Relaxed surfaces of LaMn2N2 (P-3m1)

Miller indices refer to the conventional cell with roughly a = 3.6 Å, c = 6.0 Å. A slab's termination, or an adsorbate's site, needn't be the most stable one. Unless it was free, the lattice is the bulk crystal's, which may come from another functional.

A (01-11) slab (8 La, 16 Mn and 16 N atoms), relaxed in r2SCAN with the first 20 atoms held:
40
Lattice="3.5805 0 0 0 13.7386 0 0 0 25.5313" pbc="T T F"
Mn 0 5.261 10.587
Mn 1.79 12.131 10.587
N 1.79 6.237 11.252
N 0 13.106 11.252
La 1.79 1.4 11.382
La 0 8.269 11.382
N 0 3.432 11.512
N 1.79 10.301 11.512
Mn 1.79 4.407 12.177
Mn 0 11.277 12.177
Mn 1.79 6.661 13.354
Mn 0 13.531 13.354
N 1.79 0.767 14.019
N 0 7.636 14.019
La 0 2.799 14.149
La 1.79 9.669 14.149
N 1.79 4.832 14.279
N 0 11.701 14.279
Mn 0 5.807 14.944
Mn 1.79 12.676 14.944
Mn 1.79 3.898 8.015
Mn 0 10.767 8.015
N 0 4.813 8.517
N 1.79 11.682 8.517
La 0 0.059 8.63
La 1.79 6.929 8.63
N 1.79 2.04 8.849
N 0 8.909 8.849
Mn 0 2.95 9.437
Mn 1.79 9.82 9.437
Mn 1.79 1.249 16.094
Mn 0 8.118 16.094
N 0 2.159 16.682
N 1.79 9.028 16.682
La 1.79 4.14 16.901
La 0 11.009 16.901
N 0 6.255 17.014
N 1.79 13.125 17.014
Mn 0 0.301 17.517
Mn 1.79 7.17 17.517

A (10-10) slab (8 La, 16 Mn and 16 N atoms), relaxed in r2SCAN:
40
Lattice="3.5805 0 0 0 12.2593 0 0 0 28.0433" pbc="T T F"
La 0 6.242 7.933
N 1.79 7.763 8.994
Mn 1.79 9.763 8.96
Mn 1.79 3.885 9.144
N 1.79 1.983 9.357
N 0 10.376 9.84
Mn 0 2.359 9.925
N 0 4.463 9.871
Mn 0 8.359 9.965
La 1.79 12.238 10.754
La 1.79 6.148 11.03
N 0 1.788 11.931
Mn 0 9.931 11.944
Mn 0 3.823 12.002
N 0 7.875 12.027
N 1.79 10.51 12.936
Mn 1.79 2.317 12.965
N 1.79 4.369 13.038
Mn 1.79 8.46 13.018
La 0 12.241 13.939
La 0 6.149 14.104
N 1.79 1.763 15.005
Mn 1.79 9.931 15.025
Mn 1.79 3.815 15.079
N 1.79 7.881 15.107
Mn 0 2.309 16.041
N 0 10.515 16.016
N 0 4.344 16.113
Mn 0 8.46 16.1
La 1.79 12.243 17.013
La 1.79 6.152 17.29
Mn 0 3.772 18.119
Mn 0 10.032 18.079
N 0 1.669 18.172
N 0 8.015 18.204
N 1.79 4.148 18.687
Mn 1.79 2.246 18.9
N 1.79 10.628 19.049
Mn 1.79 8.627 19.083
La 0 12.148 20.11

A (0001) slab (4 La, 8 Mn and 8 N atoms, net moment 0.5 μB), relaxed in r2SCAN:
20
Lattice="3.5805 0 0 0 6.2016 0 0 0 27.8993" pbc="T T F"
La 0 0.237 8.059
N 1.79 5.266 9.513
N 0 1.964 9.689
Mn 0 4.022 9.98
Mn 1.79 1.118 10.23
Mn 1.79 5.15 11.55
Mn 0 2.074 11.689
N 0 4.133 12.137
N 1.79 1.042 12.249
La 0 6.18 13.94
La 1.79 3.122 13.959
N 0 2.059 15.65
N 1.79 5.17 15.763
Mn 1.79 1.027 16.21
Mn 0 4.152 16.349
Mn 0 1.983 17.67
Mn 1.79 5.28 17.92
N 1.79 1.137 18.211
N 0 4.036 18.386
La 1.79 2.864 19.841

A (20-21) slab (16 La, 32 Mn and 32 N atoms, net moment 2.9 μB), relaxed in r2SCAN with the first 30 atoms held:
80
Lattice="3.5805 0 0 0 25.2907 0 0 0 27.8061" pbc="T T F"
Mn 1.79 0.986 11.968
Mn 0 13.632 11.968
N 0 6.63 12.329
N 1.79 19.275 12.329
La 1.79 11.125 12.4
La 0 23.77 12.4
N 1.79 2.974 12.471
N 0 15.619 12.471
Mn 0 8.617 12.832
Mn 1.79 21.263 12.832
Mn 1.79 6.929 13.471
Mn 0 19.574 13.471
N 0 12.572 13.832
N 1.79 25.218 13.832
La 0 4.422 13.903
La 1.79 17.067 13.903
N 1.79 8.916 13.974
N 0 21.562 13.974
Mn 1.79 1.915 14.335
Mn 0 14.56 14.335
Mn 0 0.226 14.974
Mn 1.79 12.871 14.974
N 1.79 5.87 15.335
N 0 18.515 15.335
La 0 10.364 15.406
La 1.79 23.01 15.406
N 0 2.214 15.477
N 1.79 14.859 15.477
Mn 1.79 7.857 15.838
Mn 0 20.502 15.838
La 1.79 18.876 8.01
N 0 14.183 8.333
N 1.79 1.333 8.374
Mn 0 16.112 8.525
Mn 1.79 3.253 8.553
Mn 0 1.588 9.038
Mn 1.79 14.426 8.977
La 0 11.957 9.299
La 1.79 24.414 9.277
N 1.79 16.49 9.403
N 0 19.933 9.444
N 0 3.601 9.475
N 1.79 7.443 9.869
Mn 0 21.872 9.961
Mn 1.79 9.335 10.098
Mn 0 7.671 10.499
Mn 1.79 20.28 10.52
La 1.79 5.192 10.802
N 1.79 13.349 10.817
N 0 0.64 10.864
La 0 17.839 10.942
N 0 9.716 10.953
N 1.79 22.288 10.962
Mn 1.79 15.321 11.336
Mn 0 2.659 11.365
Mn 1.79 18.83 16.441
Mn 0 6.167 16.47
N 0 24.492 16.845
La 1.79 3.65 16.864
N 1.79 11.773 16.853
N 1.79 20.849 16.942
N 0 8.14 16.989
La 0 16.296 17.004
Mn 0 1.209 17.286
Mn 1.79 13.818 17.307
Mn 0 12.154 17.708
Mn 1.79 24.908 17.845
N 0 14.046 17.937
N 1.79 17.887 18.331
N 1.79 1.556 18.362
N 0 4.998 18.403
La 1.79 9.532 18.507
La 0 22.366 18.529
Mn 0 7.062 18.829
Mn 1.79 19.901 18.768
Mn 1.79 5.376 19.281
Mn 0 18.236 19.253
N 0 20.156 19.432
N 1.79 7.305 19.473
La 0 2.613 19.796
